Relaxed structures from a DFT study of the reaction Sc(cyclo[C(CH2)CHCHCHCH])* → Sc* + cyclo[C(CH2)CHCHCHCH]* on Al/Sc-terminated Al3Sc(111) precovered with 12.1 N per nm²

They can include metastable forms and reference structures, such as a clean host or a free molecule. Learned potentials proposed many of the starting structures, and made any amorphous part.

A slab (Al48N14Sc16), relaxed in rev-vdW-DF2 with the first 32 atoms held:
78
Lattice="11.5808 0 0 -5.7904 10.0292 0 0 0 27.5" pbc="T T F"
Sc 0 0 6
Al 2.895 0 6
Sc 5.79 0 6
Al 8.686 0 6
Al -1.448 2.507 6
Al 1.448 2.507 6
Al 4.343 2.507 6
Al 7.238 2.507 6
Sc -2.895 5.015 6
Al 0 5.015 6
Sc 2.895 5.015 6
Al 5.79 5.015 6
Al -4.343 7.522 6
Al -1.448 7.522 6
Al 1.448 7.522 6
Al 4.343 7.522 6
Al 1.448 0.836 8.364
Al 4.343 0.836 8.364
Al 7.238 0.836 8.364
Al 10.133 0.836 8.364
Sc 0 3.343 8.364
Al 2.895 3.343 8.364
Sc 5.79 3.343 8.364
Al 8.686 3.343 8.364
Al -1.448 5.85 8.364
Al 1.448 5.85 8.364
Al 4.343 5.85 8.364
Al 7.238 5.85 8.364
Sc -2.895 8.358 8.364
Al 0 8.358 8.364
Sc 2.895 8.358 8.364
Al 5.79 8.358 8.364
Al -0.024 1.724 10.607
Al 1.436 4.135 10.645
Sc 8.668 1.684 10.721
Al -1.421 4.133 10.698
Al 7.261 4.169 10.712
Sc 5.779 6.639 10.694
Al 2.924 6.721 10.658
Al 5.771 1.661 10.785
Al -1.4 9.137 10.754
Al 1.435 9.23 10.774
Al 4.365 9.256 10.832
Sc 2.859 1.657 10.905
Al 4.297 4.152 10.854
Sc 0.117 6.645 10.855
Al -4.335 9.16 10.879
Al -2.803 6.559 10.956
N 4.317 4.196 12.815
N 4.205 9.443 12.839
N -2.761 6.536 12.949
N -4.272 9.199 12.893
N 5.724 6.716 12.973
Al 4.148 7.592 13.03
Sc 2.517 5.136 13.097
Sc 0.074 0.579 13.165
Al 5.915 4.933 13.231
Al -4.27 7.455 13.215
Al 1.626 7.803 13.207
Al -1.256 7.467 13.331
Sc 5.799 0.104 13.353
N 2.674 1.723 13.376
Al 4.32 2.514 13.443
Sc 8.88 4.534 13.45
N 0.317 6.487 13.399
Al -2.802 9.972 13.574
Al 8.578 0.1 13.784
N -1.437 9.02 14.2
N 7.127 4.326 14.379
N 5.545 1.727 14.463
Al 1.577 2.566 14.595
Al 0.157 5.085 14.611
N 8.653 1.661 14.722
Al 7.074 2.579 14.729
N 1.771 4.324 14.77
N 0.155 1.542 14.947
N -1.375 4.275 14.957
Al -1.353 2.485 15.141
